Relaxed structures: P63mc ZnS(10-10) [4H polytype] on P-3m1 ZrS2(0001)

1 cell of ZnS(10-10) on 4 of ZrS2(0001), with [1-210] along [11-20]; the film is strained by +2.5% and −3.1% in the plane and +0.6% along its normal. The learned potential PET-MAD placed the film on the substrate, for up to three pairs of terminations. DFT then relaxed up to 6 Å on each side of the interface, with the rest of the substrate held and the rest of the film rigid, and the same atoms of each slab alone.

The interface (56 S, 24 Zn and 16 Zr atoms), relaxed in r2SCAN+rVV10:
96
Lattice="3.6779 0 0 0 12.7406 0 0 0 56" pbc="T T F"
S 1.838 1.054 7.237
S 3.677 4.239 7.237
S 1.838 7.425 7.237
S 3.677 10.61 7.237
Zr 1.835 3.173 8.676
Zr 3.674 6.358 8.676
Zr 1.835 9.543 8.676
Zr 3.674 12.728 8.676
S 0 2.119 10.109
S 1.839 5.305 10.109
S 0 8.49 10.109
S 1.839 11.675 10.109
S 1.839 1.062 13.031
S 0 4.247 13.031
S 1.839 7.432 13.031
S 0 10.617 13.031
Zr 0 0 14.472
Zr 1.839 3.185 14.472
Zr 0 6.37 14.472
Zr 1.839 9.555 14.472
S 0 2.123 15.913
S 1.839 5.309 15.913
S 0 8.494 15.913
S 1.839 11.679 15.913
S 1.839 1.062 18.888
S 0 4.247 18.888
S 1.839 7.432 18.888
S 0 10.617 18.888
Zr 0 0 20.328
Zr 1.839 3.185 20.328
Zr 0 6.37 20.328
Zr 1.839 9.555 20.328
S 0 2.123 21.769
S 1.839 5.309 21.769
S 0 8.494 21.769
S 1.839 11.679 21.769
S 3.675 4.232 24.605
S 1.836 7.539 24.653
S 1.836 1.012 24.78
S 3.675 10.645 24.814
Zr 3.675 6.401 26.036
Zr 1.836 3.251 26.052
Zr 3.674 12.735 26.242
Zr 1.836 9.547 26.255
S 1.836 5.33 27.426
S 3.675 2.209 27.602
S 3.675 8.432 27.616
S 1.835 11.697 27.727
S 3.674 4.976 30.003
Zn 3.673 2.784 30.095
S 1.834 8.126 30.839
S 1.834 1.705 30.953
Zn 1.835 5.848 31.038
Zn 1.833 12.245 31.402
Zn 3.673 8.666 32.017
S 3.672 11.177 32.093
Zn 1.834 2.587 33.202
S 1.835 4.885 33.208
S 3.673 1.65 34.271
Zn 3.674 5.715 34.311
S 3.674 8.047 34.283
Zn 3.672 12.044 34.309
Zn 1.835 8.855 35.413
S 1.833 11.205 35.424
Zn 3.674 2.483 36.47
S 3.674 4.833 36.458
S 1.835 1.647 37.602
Zn 1.834 5.67 37.591
S 1.836 8.019 37.588
Zn 1.833 12.039 37.595
Zn 3.674 8.855 38.719
S 3.672 11.205 38.73
Zn 1.835 2.483 39.776
S 1.835 4.833 39.763
S 3.674 1.647 40.908
Zn 3.673 5.67 40.897
S 3.675 8.019 40.894
Zn 3.672 12.039 40.901
Zn 1.835 8.855 42.025
S 1.833 11.205 42.036
Zn 3.674 2.483 43.082
S 3.674 4.833 43.069
S 1.834 1.656 44.198
Zn 1.835 5.685 44.156
S 1.835 8.032 44.214
Zn 1.833 12.051 44.214
Zn 3.673 8.989 45.25
S 3.672 11.281 45.401
S 1.832 4.802 46.353
Zn 1.834 2.218 46.462
Zn 3.67 5.914 46.932
S 3.672 8.091 47.515
S 3.671 1.761 47.651
Zn 3.673 12.217 47.699
Zn 1.833 9.324 48.092
S 1.834 11.356 48.796

The strained slab of P63mc ZnS(10-10) [4H polytype] alone (24 S and 24 Zn atoms), relaxed in r2SCAN+rVV10:
48
Lattice="3.6779 0 0 0 12.7406 0 0 0 33.6" pbc="T T F"
S 3.672 4.995 7.232
Zn 3.672 2.965 7.961
Zn 1.833 5.856 8.333
S 1.833 8.139 8.388
S 1.833 1.737 8.536
Zn 1.832 12.297 9.1
Zn 3.673 8.592 9.582
S 3.671 11.183 9.682
S 1.834 4.914 10.646
Zn 1.834 2.631 10.81
S 3.673 1.661 11.839
Zn 3.673 5.692 11.825
S 3.674 8.034 11.854
Zn 3.672 12.047 11.88
Zn 1.835 8.86 12.967
S 1.833 11.209 12.978
Zn 3.674 2.488 14.024
S 3.674 4.838 14.012
Zn 1.835 5.674 15.145
S 1.836 8.023 15.142
Zn 1.833 12.044 15.149
S 1.835 1.652 15.156
Zn 3.674 8.86 16.273
S 3.672 11.209 16.284
Zn 1.835 2.488 17.33
S 1.835 4.838 17.318
S 3.675 8.023 18.448
S 3.674 1.652 18.462
Zn 3.674 5.674 18.451
Zn 3.672 12.044 18.456
Zn 1.835 8.86 19.579
S 1.833 11.209 19.59
Zn 3.674 2.488 20.636
S 3.674 4.838 20.624
Zn 1.835 5.689 21.71
S 1.835 1.66 21.752
S 1.835 8.036 21.768
Zn 1.834 12.055 21.768
Zn 3.673 8.994 22.804
S 3.672 11.286 22.955
S 1.832 4.806 23.907
Zn 1.834 2.223 24.016
Zn 3.67 5.918 24.487
S 3.672 8.096 25.069
S 3.672 1.766 25.205
Zn 3.673 12.222 25.253
Zn 1.833 9.328 25.646
S 1.834 11.361 26.35
